Relaxed point defects in NiSi (Pnma)

Each is one defect in a periodic cell, named by the atoms that it adds and removes. Nearby atoms may have rearranged, and its site needn't be the most stable one. Unless it was free, the lattice is the bulk crystal's, which may come from another functional.

One interstitial B atom (BNi32Si32), relaxed in LDA with the lattice free:
65
Lattice="-5.0769 -6.6909 5.4511 -5.0768 6.691 5.4511 -10.1643 0 -0.0098" pbc="T T T"
Si -3.473 -0.673 0.581
Ni -10.094 0.861 1.01
Ni -5.051 0.888 1.021
Ni -7.566 0.886 1.704
Ni -2.451 0.898 1.731
Si -11.047 -0.822 2.234
Si -5.989 -0.805 2.238
Si -11.065 2.539 2.221
Si -5.982 2.544 2.274
Si -9.223 -2.496 3.218
Si -4.146 -2.496 3.21
Si -9.233 0.876 3.203
Si -4.149 0.857 3.204
Ni -12.731 -4.177 3.708
Ni -7.661 -4.191 3.733
Ni -12.731 -0.814 3.708
Ni -7.661 -0.8 3.733
Ni -12.727 2.53 3.742
Ni -7.678 2.616 3.781
Ni -10.198 -4.177 4.415
Ni -5.116 -4.177 4.409
Ni -10.198 -0.814 4.415
Ni -5.116 -0.814 4.409
Ni -5.095 2.496 4.449
Ni -10.149 2.609 4.425
Si -11.763 -5.852 4.948
Si -11.764 -2.496 4.935
Si -6.723 -2.496 4.926
Si -11.763 0.861 4.948
Si -6.503 4.195 4.95
Si -6.696 -5.854 4.967
Si -6.696 0.862 4.967
Si -11.83 4.195 4.991
B -8.603 4.195 5.019
Si -13.593 -4.166 5.879
Si -8.523 -4.157 5.91
Si -13.593 -0.826 5.879
Si -8.523 -0.834 5.909
Si -13.577 2.502 5.939
Si -13.577 5.889 5.939
Si -8.549 2.372 6.032
Ni -15.206 -2.496 6.371
Ni -10.084 4.195 6.449
Ni -10.1 -2.496 6.466
Ni -15.171 0.838 6.461
Ni -10.127 0.811 6.472
Ni -15.145 4.195 6.496
Ni -12.613 -2.496 7.107
Ni -7.571 -2.496 7.142
Ni -7.58 4.195 7.102
Ni -12.643 0.813 7.155
Ni -7.528 0.801 7.182
Ni -12.629 4.195 7.164
Si -16.142 -0.84 7.672
Si -11.059 -0.844 7.726
Si -16.124 2.522 7.685
Si -11.066 2.504 7.689
Si -14.374 -2.496 8.432
Si -9.224 -2.496 8.658
Si -14.31 0.823 8.655
Si -9.226 0.843 8.655
Ni -12.755 -0.916 9.232
Ni -17.804 -0.831 9.193
Ni -15.226 -0.909 9.876
Ni -10.172 -0.796 9.9
